Relaxed structures: I4/mcm Mo2B(001) on Pm-3m CuAu3(110)

3 cells of Mo2B(001) on 4 of CuAu3(110), with [1-10] along [001]; the film is strained by +2.2% and −3.6% in the plane and +0.8% along its normal. The learned potential PET-MAD placed the film on the substrate, for up to three pairs of terminations. DFT then relaxed up to 6 Å on each side of the interface, with the rest of the substrate held and the rest of the film rigid, and the same atoms of each slab alone.

The interface (60 Au, 30 B, 20 Cu and 60 Mo atoms), relaxed in r2SCAN+rVV10:
170
Lattice="-7.9975 0 0 -3.9988 -11.3102 0 0 0 38.4" pbc="T T F"
Au -7.997 -5.656 6.781
Au -3.998 -5.656 6.781
Au -7.997 -0.001 6.781
Au -3.998 -0.001 6.781
Cu -7.996 -8.482 6.928
Cu -3.998 -8.482 6.928
Cu -7.996 -2.827 6.928
Cu -3.998 -2.827 6.928
Au -9.997 -9.875 7.954
Au -5.998 -9.875 7.954
Au -9.996 -7.091 7.956
Au -5.997 -7.091 7.956
Au -5.998 -4.22 7.954
Au -1.999 -4.22 7.954
Au -5.997 -1.436 7.956
Au -1.999 -1.436 7.956
Au -7.998 -8.483 9.537
Au -3.999 -8.483 9.537
Cu -8.003 -5.654 9.5
Cu -4.004 -5.654 9.5
Au -7.998 -2.828 9.537
Au -3.999 -2.828 9.537
Cu -4.004 0.001 9.5
Cu -0.005 0.001 9.5
Au -9.998 -9.908 10.876
Au -5.999 -9.908 10.876
Au -9.998 -7.059 10.877
Au -5.999 -7.059 10.877
Au -5.999 -4.253 10.876
Au -2 -4.253 10.876
Au -5.999 -1.404 10.877
Au -2 -1.404 10.877
Cu -7.998 -8.483 12.299
Cu -3.999 -8.483 12.299
Au -7.998 -5.655 12.299
Au -3.999 -5.655 12.299
Cu -7.998 -2.828 12.299
Cu -3.999 -2.828 12.299
Au -3.999 0 12.299
Au 0 0 12.299
Au -9.997 -9.896 13.713
Au -5.998 -9.896 13.713
Au -9.997 -7.069 13.713
Au -5.998 -7.069 13.713
Au -5.998 -4.241 13.713
Au -1.999 -4.241 13.713
Au -5.998 -1.414 13.713
Au -1.999 -1.414 13.713
Cu -4.001 -11.235 14.981
Cu -7.994 -11.146 15.019
Au -4 -8.506 15.141
Au -7.996 -8.4 15.062
Cu -3.988 -5.732 15.133
Au -3.999 -3.092 15.08
Cu -7.991 -5.64 15.176
Au -8 -2.681 15.199
Au -5.543 -1.382 16.476
Au -2.447 -1.39 16.469
Au -9.905 -9.925 16.588
Au -6.082 -9.925 16.584
Au -10.132 -6.995 16.627
Au -5.848 -6.983 16.632
Au -6.144 -4.232 16.592
Au -1.855 -4.249 16.591
Au -7.997 -0.681 17.423
Cu -7.989 -8.323 17.612
Cu -3.994 -8.455 17.874
Cu -3.99 -3.334 17.852
Au -7.991 -5.735 18.146
Au -3.99 -5.95 18.821
Au -7.996 -10.361 19.104
Au -10.675 -10.328 19.228
Au -5.319 -10.308 19.226
Au -5.426 -1.491 19.17
Au -2.538 -1.487 19.161
Cu -7.987 -2.448 19.274
Au -9.777 -7.631 19.428
Au -6.215 -7.626 19.441
Au -6.044 -4.188 19.421
Au -1.934 -4.184 19.43
Mo -4 -8.366 21.342
Mo -3.999 -3.425 21.377
Mo -9.345 -9.571 21.489
Mo -6.652 -9.615 21.501
Mo -5.385 -5.913 21.483
Mo -2.606 -5.934 21.477
Mo -7.978 -4.584 21.486
Mo -6.591 -2.171 21.514
Mo -1.383 -2.134 21.519
Mo -3.974 -0.849 21.521
Mo -4 -11.002 21.574
Mo -8.002 -7.141 21.555
B -5.967 -7.792 22.642
B -2.019 -4.016 22.615
B -5.966 -0.229 22.554
B -2.011 -0.229 22.633
B -10.018 -7.786 22.702
B -5.962 -4.016 22.679
Mo -8.004 -10.943 23.825
Mo -10.643 -9.7 23.822
Mo -5.332 -9.67 23.829
Mo -4.006 -7.192 23.795
Mo -3.977 -4.597 23.801
Mo -8.001 -3.444 23.835
Mo -5.337 -2.098 23.838
Mo -2.648 -2.13 23.839
Mo -7.982 -0.867 23.842
Mo -7.979 -8.362 23.853
Mo -9.347 -5.88 23.853
Mo -6.638 -5.909 23.852
B -10.006 -7.787 24.981
B -5.98 -4.006 24.992
B -1.994 -0.241 25.022
B -5.979 -7.784 25.056
B -2 -4.007 25.07
B -5.99 -0.24 25.086
Mo -3.999 -10.958 26.231
Mo -9.345 -9.653 26.227
Mo -6.635 -9.671 26.228
Mo -3.985 -8.374 26.219
Mo -7.999 -7.184 26.233
Mo -5.341 -5.888 26.223
Mo -2.641 -5.906 26.225
Mo -7.981 -4.605 26.231
Mo -4.002 -3.417 26.22
Mo -6.636 -2.136 26.232
Mo -1.347 -2.119 26.235
Mo -3.982 -0.833 26.231
B -9.989 -7.781 27.415
B -5.99 -7.78 27.42
B -5.99 -4.011 27.415
B -1.991 -4.01 27.42
B -5.99 -0.24 27.42
B -1.992 -0.241 27.415
Mo -7.989 -10.965 28.629
Mo -10.625 -9.665 28.616
Mo -5.358 -9.667 28.617
Mo -7.99 -8.367 28.629
Mo -3.991 -7.195 28.629
Mo -9.357 -5.897 28.617
Mo -6.626 -5.895 28.616
Mo -3.991 -4.597 28.629
Mo -7.989 -3.425 28.629
Mo -5.358 -2.127 28.617
Mo -2.627 -2.125 28.616
Mo -7.99 -0.827 28.629
B -9.988 -7.781 29.818
B -5.991 -7.781 29.816
B -5.99 -4.011 29.818
B -1.992 -4.011 29.816
B -5.991 -0.241 29.816
B -1.991 -0.241 29.818
Mo -3.992 -10.959 30.989
Mo -9.337 -9.665 30.965
Mo -6.643 -9.664 30.966
Mo -3.992 -8.374 30.989
Mo -7.99 -7.189 30.989
Mo -5.338 -5.895 30.965
Mo -2.645 -5.894 30.966
Mo -7.991 -4.604 30.989
Mo -3.992 -3.419 30.989
Mo -6.643 -2.124 30.966
Mo -1.339 -2.125 30.965
Mo -3.992 -0.834 30.989
B -9.991 -7.782 31.676
B -5.991 -7.781 31.677
B -5.992 -4.011 31.676
B -1.993 -4.011 31.677
B -5.991 -0.24 31.677
B -1.994 -0.241 31.676

The strained slab of I4/mcm Mo2B(001) alone (30 B and 60 Mo atoms), relaxed in r2SCAN+rVV10:
90
Lattice="-7.9975 0 0 -3.9988 -11.3102 0 0 0 24" pbc="T T F"
Mo -11.841 -10.96 6.939
Mo -9.363 -9.82 6.925
Mo -6.614 -9.568 6.926
Mo -4.135 -8.426 6.939
Mo -7.843 -7.191 6.939
Mo -5.364 -6.05 6.925
Mo -2.615 -5.798 6.926
Mo -8.133 -4.656 6.939
Mo -3.843 -3.421 6.939
Mo -1.365 -2.28 6.925
Mo -6.614 -2.028 6.926
Mo -4.135 -0.886 6.94
B -9.987 -7.809 7.781
B -5.988 -4.038 7.781
B -1.99 -0.268 7.781
B -5.989 -7.809 8.266
B -1.99 -4.038 8.266
B -5.989 -0.269 8.266
Mo -7.929 -10.994 9.221
Mo -5.357 -9.769 9.235
Mo -10.62 -9.618 9.235
Mo -8.048 -8.393 9.221
Mo -3.93 -7.224 9.221
Mo -9.355 -5.999 9.235
Mo -6.621 -5.848 9.235
Mo -4.049 -4.623 9.221
Mo -7.929 -3.454 9.221
Mo -5.356 -2.229 9.235
Mo -2.622 -2.078 9.235
Mo -8.048 -0.853 9.221
B -5.989 -7.809 10.284
B -1.99 -4.038 10.284
B -5.989 -0.268 10.284
B -9.988 -7.809 10.593
B -5.989 -4.038 10.593
B -1.99 -0.268 10.593
Mo -3.96 -10.981 11.627
Mo -9.339 -9.733 11.626
Mo -6.637 -9.654 11.625
Mo -4.019 -8.406 11.627
Mo -7.959 -7.211 11.627
Mo -5.341 -5.963 11.626
Mo -2.638 -5.884 11.625
Mo -8.018 -4.636 11.627
Mo -3.96 -3.441 11.627
Mo -1.342 -2.193 11.626
Mo -6.637 -2.114 11.625
Mo -4.019 -0.866 11.627
B -9.987 -7.809 12.813
B -5.988 -7.808 12.818
B -5.989 -4.038 12.813
B -1.989 -4.038 12.818
B -5.988 -0.268 12.818
B -1.99 -0.269 12.813
Mo -7.988 -10.993 14.027
Mo -10.623 -9.693 14.014
Mo -5.356 -9.695 14.015
Mo -7.988 -8.395 14.027
Mo -3.989 -7.223 14.027
Mo -9.355 -5.925 14.015
Mo -6.624 -5.923 14.014
Mo -3.989 -4.625 14.027
Mo -7.988 -3.453 14.027
Mo -5.356 -2.155 14.015
Mo -2.625 -2.152 14.014
Mo -7.988 -0.855 14.027
B -9.987 -7.809 15.216
B -5.989 -7.809 15.214
B -5.988 -4.039 15.216
B -1.99 -4.039 15.214
B -5.989 -0.269 15.214
B -1.989 -0.269 15.216
Mo -3.99 -10.987 16.388
Mo -9.335 -9.693 16.363
Mo -6.642 -9.692 16.364
Mo -3.99 -8.402 16.387
Mo -7.989 -7.217 16.388
Mo -5.336 -5.923 16.363
Mo -2.643 -5.922 16.364
Mo -7.989 -4.632 16.387
Mo -3.99 -3.447 16.388
Mo -6.642 -2.152 16.364
Mo -1.338 -2.152 16.363
Mo -3.99 -0.862 16.387
B -9.989 -7.809 17.074
B -5.99 -7.808 17.075
B -5.991 -4.039 17.074
B -1.991 -4.038 17.075
B -5.99 -0.268 17.075
B -1.992 -0.269 17.074

The interface (60 Au, 30 B, 20 Cu and 60 Mo atoms), relaxed in r2SCAN+rVV10:
170
Lattice="-7.9975 0 0 -3.9988 -11.3102 0 0 0 38.4" pbc="T T F"
Au -9.996 -9.95 6.817
Au -5.997 -9.95 6.817
Au -9.995 -7.009 6.821
Au -5.997 -7.009 6.821
Au -5.997 -4.295 6.817
Au -1.999 -4.295 6.817
Au -5.997 -1.354 6.821
Au -1.998 -1.354 6.821
Cu -7.998 -11.305 8.094
Cu -3.999 -11.305 8.094
Au -7.997 -8.481 8.127
Au -3.998 -8.481 8.127
Cu -7.998 -5.65 8.094
Cu -3.999 -5.65 8.094
Au -7.997 -2.826 8.127
Au -3.998 -2.826 8.127
Au -9.997 -9.885 9.623
Au -5.999 -9.885 9.623
Au -9.998 -7.079 9.624
Au -5.999 -7.079 9.624
Au -5.999 -4.229 9.623
Au -2 -4.229 9.623
Au -5.999 -1.424 9.624
Au -2 -1.424 9.624
Au -7.997 -11.309 11.005
Au -3.998 -11.309 11.005
Cu -7.998 -8.48 11.011
Cu -4 -8.48 11.011
Au -7.997 -5.654 11.005
Au -3.998 -5.654 11.005
Cu -7.999 -2.825 11.011
Cu -4 -2.825 11.011
Au -9.997 -9.896 12.432
Au -5.998 -9.896 12.432
Au -9.997 -7.069 12.432
Au -5.998 -7.069 12.432
Au -5.998 -4.241 12.432
Au -1.999 -4.241 12.432
Au -5.998 -1.414 12.432
Au -1.999 -1.414 12.432
Au -7.998 -8.483 13.846
Au -3.999 -8.483 13.846
Cu -7.998 -5.655 13.846
Cu -3.999 -5.655 13.846
Au -7.998 -2.828 13.846
Au -3.999 -2.828 13.846
Cu -3.999 0 13.846
Cu 0 0 13.846
Au -6.002 -7.051 15.121
Au -5.99 -4.257 15.121
Au -9.994 -7.079 15.2
Au -2.004 -4.228 15.202
Au -9.994 -9.999 15.322
Au -2.004 -1.306 15.321
Au -5.997 -9.844 15.472
Au -6.003 -1.462 15.469
Au -4.056 -5.659 16.608
Au -7.938 -5.643 16.6
Cu -8.157 -8.601 16.661
Cu -3.838 -8.601 16.663
Cu -8.162 -2.702 16.659
Cu -3.837 -2.705 16.661
Au -8.001 -11.308 16.912
Au -3.998 -11.308 16.906
Au -5.999 -7.456 17.738
Au -6 -3.835 17.736
Au -9.992 -7.003 17.937
Au -1.995 -4.301 17.942
Au -9.999 -9.83 18.511
Au -2.007 -1.467 18.507
Au -5.987 -9.959 18.805
Au -5.984 -1.337 18.82
Cu -7.237 -5.647 19.179
Cu -4.778 -5.646 19.181
Au -8.064 -8.027 19.465
Au -3.93 -8.015 19.466
Au -8.062 -3.268 19.464
Au -3.927 -3.279 19.465
Cu -7.991 -11.288 19.615
Cu -7.995 -0.004 19.587
Mo -6.02 -6.979 21.323
Mo -5.979 -4.313 21.323
Mo -9.998 -10.737 21.395
Mo -3.391 -5.652 21.384
Mo -8.605 -5.646 21.389
Mo -1.986 -0.567 21.398
Mo -4.686 -9.552 21.494
Mo -7.269 -9.506 21.508
Mo -9.999 -8.064 21.463
Mo -1.991 -3.23 21.464
Mo -4.708 -1.779 21.503
Mo -7.305 -1.747 21.5
B -4.035 -7.536 22.527
B -7.958 -3.76 22.532
B -7.97 -7.535 22.56
B -4.022 -3.76 22.552
B -7.991 -11.301 22.698
B -11.992 -11.302 22.762
Mo -4.651 -5.652 23.743
Mo -7.337 -5.642 23.743
Mo -6.003 -10.718 23.83
Mo -8.649 -9.4 23.796
Mo -3.339 -9.381 23.796
Mo -5.985 -8.121 23.758
Mo -9.994 -6.929 23.76
Mo -1.997 -4.364 23.761
Mo -6.001 -3.174 23.756
Mo -8.651 -1.913 23.798
Mo -3.34 -1.896 23.797
Mo -5.984 -0.577 23.828
B -11.991 -11.302 24.932
B -7.993 -11.303 24.985
B -7.985 -7.519 24.974
B -4.002 -7.518 25
B -7.987 -3.777 24.997
B -4.004 -3.775 24.978
Mo -9.995 -10.691 26.185
Mo -7.344 -9.411 26.175
Mo -4.638 -9.42 26.174
Mo -9.988 -8.118 26.173
Mo -5.997 -6.934 26.169
Mo -8.633 -5.651 26.168
Mo -3.355 -5.643 26.167
Mo -5.992 -4.361 26.169
Mo -1.998 -3.177 26.174
Mo -7.349 -1.874 26.174
Mo -4.644 -1.882 26.175
Mo -1.992 -0.603 26.186
B -11.992 -11.302 27.361
B -7.993 -11.302 27.366
B -7.993 -7.532 27.361
B -3.994 -7.532 27.366
B -7.993 -3.762 27.366
B -3.994 -3.762 27.361
Mo -5.993 -10.716 28.575
Mo -8.628 -9.416 28.562
Mo -3.362 -9.419 28.563
Mo -5.994 -8.119 28.575
Mo -9.992 -6.946 28.575
Mo -7.361 -5.649 28.563
Mo -4.63 -5.646 28.562
Mo -1.995 -4.349 28.575
Mo -5.993 -3.176 28.575
Mo -8.628 -1.876 28.562
Mo -3.362 -1.879 28.563
Mo -5.994 -0.579 28.575
B -11.991 -11.302 29.764
B -7.993 -11.302 29.762
B -7.992 -7.532 29.764
B -3.995 -7.532 29.762
B -7.993 -3.762 29.762
B -3.994 -3.762 29.764
Mo -9.993 -10.711 30.936
Mo -7.341 -9.416 30.911
Mo -4.647 -9.416 30.912
Mo -9.994 -8.126 30.935
Mo -5.994 -6.941 30.936
Mo -8.646 -5.646 30.912
Mo -3.342 -5.646 30.911
Mo -5.995 -4.356 30.935
Mo -1.996 -3.171 30.936
Mo -7.341 -1.876 30.911
Mo -4.647 -1.876 30.912
Mo -1.996 -0.586 30.935
B -7.994 -11.302 31.623
B -3.996 -11.303 31.622
B -7.995 -7.533 31.622
B -3.995 -7.532 31.623
B -7.994 -3.762 31.623
B -3.996 -3.763 31.622

The interface (60 Au, 30 B, 20 Cu and 60 Mo atoms), relaxed in r2SCAN+rVV10:
170
Lattice="-7.9975 0 0 -3.9988 -11.3102 0 0 0 40.32" pbc="T T F"
Au -9.993 -6.778 7.404
Au -5.995 -6.778 7.404
Au -5.995 -1.123 7.404
Au -1.996 -1.123 7.404
Au -7.995 -8.492 8.499
Au -3.996 -8.492 8.499
Au -7.995 -2.836 8.499
Au -3.996 -2.836 8.499
Cu -7.994 -5.657 8.632
Cu -3.996 -5.657 8.632
Cu -7.994 -0.001 8.632
Cu -3.995 -0.001 8.632
Au -9.995 -9.985 9.746
Au -5.996 -9.985 9.746
Au -5.996 -4.33 9.746
Au -1.998 -4.33 9.746
Au -9.997 -7.184 10.076
Au -5.999 -7.184 10.076
Au -5.999 -1.529 10.076
Au -2 -1.529 10.076
Au -7.997 -11.263 11.374
Au -3.998 -11.263 11.374
Cu -7.998 -8.536 11.366
Cu -3.999 -8.536 11.366
Au -7.997 -5.608 11.374
Au -3.998 -5.608 11.374
Cu -7.998 -2.881 11.366
Cu -3.999 -2.881 11.366
Au -9.997 -9.896 12.79
Au -5.998 -9.896 12.79
Au -9.997 -7.069 12.79
Au -5.998 -7.069 12.79
Au -5.998 -4.241 12.79
Au -1.999 -4.241 12.79
Au -5.998 -1.414 12.79
Au -1.999 -1.414 12.79
Au -7.998 -8.483 14.204
Au -3.999 -8.483 14.204
Cu -7.998 -5.655 14.204
Cu -3.999 -5.655 14.204
Au -7.998 -2.828 14.204
Au -3.999 -2.828 14.204
Cu -3.999 0 14.204
Cu 0 0 14.204
Au -6.01 -1.333 15.528
Au -5.933 -9.853 15.637
Au -9.971 -7.02 15.57
Au -6.013 -7.021 15.564
Au -1.992 -1.357 15.576
Au -10.093 -9.817 15.706
Au -6.027 -4.186 15.688
Au -1.962 -4.198 15.671
Au -8.041 -11.105 16.947
Au -3.983 -5.678 17.007
Cu -3.973 -2.993 16.982
Cu -3.991 -8.599 17.123
Cu -7.987 -8.47 17.07
Au -7.999 -5.666 17.109
Cu -8.016 -2.84 17.164
Au -7.997 -0.126 17.172
Au -5.766 -1.541 18.213
Au -9.976 -7.291 18.345
Au -5.975 -7.253 18.328
Au -2.312 -1.454 18.322
Au -5.964 -9.982 18.478
Au -6.068 -4.285 18.594
Au -1.923 -4.232 18.577
Au -10.129 -10.036 18.734
Cu -4.018 -5.746 19.639
Au -3.982 -8.347 20.186
Au -8.115 -8.584 20.28
Au -3.958 -3.232 20.292
Au -4.308 -0.225 20.325
Cu -8.011 -4.249 20.373
Cu -11.89 -11.1 20.461
Au -6.506 -2.179 20.674
Au -6.274 -6.168 20.779
Au -9.757 -6.117 20.762
Au -1.463 -2.092 20.759
Cu -6.027 -9.971 20.965
Mo -3.912 -6.672 22.67
Mo -5.389 -4.165 22.654
Mo -2.544 -4.2 22.69
Mo -3.866 -1.717 22.699
Mo -6.499 -0.438 22.731
Mo -7.891 -10.41 22.802
Mo -4.058 -9.293 22.773
Mo -6.563 -8.025 22.773
Mo -9.369 -7.916 22.752
Mo -7.981 -5.449 22.805
Mo -1.288 -0.354 22.842
Mo -7.932 -2.949 22.863
B -9.962 -9.833 23.76
B -5.925 -6.069 23.823
B -5.899 -2.296 23.906
B -1.95 -2.311 23.895
B -9.966 -6.069 23.962
B -5.957 -9.841 24.095
Mo -3.898 -10.449 25.118
Mo -7.993 -9.232 25.115
Mo -10.595 -8 25.098
Mo -5.283 -7.908 25.11
Mo -7.911 -6.664 25.102
Mo -3.961 -5.473 25.061
Mo -9.299 -4.176 25.129
Mo -6.568 -4.203 25.118
Mo -3.936 -2.906 25.073
Mo -7.948 -1.709 25.126
Mo -5.297 -0.38 25.092
Mo -2.611 -0.45 25.134
B -5.941 -9.836 26.192
B -9.952 -6.083 26.235
B -5.925 -2.296 26.266
B -9.942 -9.843 26.403
B -5.943 -6.067 26.381
B -1.946 -2.309 26.36
Mo -7.92 -10.437 27.505
Mo -3.966 -9.246 27.501
Mo -6.583 -7.978 27.5
Mo -9.296 -7.936 27.501
Mo -3.928 -6.662 27.489
Mo -7.959 -5.478 27.504
Mo -5.292 -4.178 27.503
Mo -2.592 -4.201 27.501
Mo -7.927 -2.903 27.506
Mo -3.947 -1.711 27.496
Mo -6.583 -0.433 27.507
Mo -1.296 -0.399 27.502
B -9.939 -9.842 28.693
B -5.94 -9.842 28.688
B -9.939 -6.072 28.688
B -5.94 -6.072 28.693
B -5.94 -2.302 28.688
B -1.941 -2.301 28.693
Mo -3.941 -10.429 29.903
Mo -7.939 -9.256 29.903
Mo -10.575 -7.956 29.89
Mo -5.308 -7.958 29.891
Mo -7.94 -6.659 29.903
Mo -3.941 -5.486 29.903
Mo -9.307 -4.188 29.891
Mo -6.576 -4.186 29.89
Mo -3.941 -2.889 29.903
Mo -7.939 -1.716 29.903
Mo -5.308 -0.418 29.891
Mo -2.577 -0.416 29.89
B -9.939 -9.842 31.09
B -5.94 -9.842 31.092
B -9.938 -6.072 31.092
B -5.941 -6.072 31.09
B -5.94 -2.302 31.092
B -1.942 -2.302 31.09
Mo -9.287 -7.956 32.239
Mo -6.593 -7.955 32.24
Mo -5.288 -4.186 32.239
Mo -2.595 -4.186 32.24
Mo -6.593 -0.415 32.24
Mo -1.289 -0.416 32.239
Mo -7.941 -10.435 32.263
Mo -3.942 -9.25 32.263
Mo -3.942 -6.665 32.263
Mo -7.941 -5.48 32.263
Mo -7.941 -2.895 32.263
Mo -3.942 -1.71 32.263
B -5.943 -9.843 32.949
B -9.941 -6.073 32.949
B -5.943 -2.303 32.949
B -9.94 -9.842 32.95
B -5.941 -6.072 32.95
B -1.943 -2.302 32.95
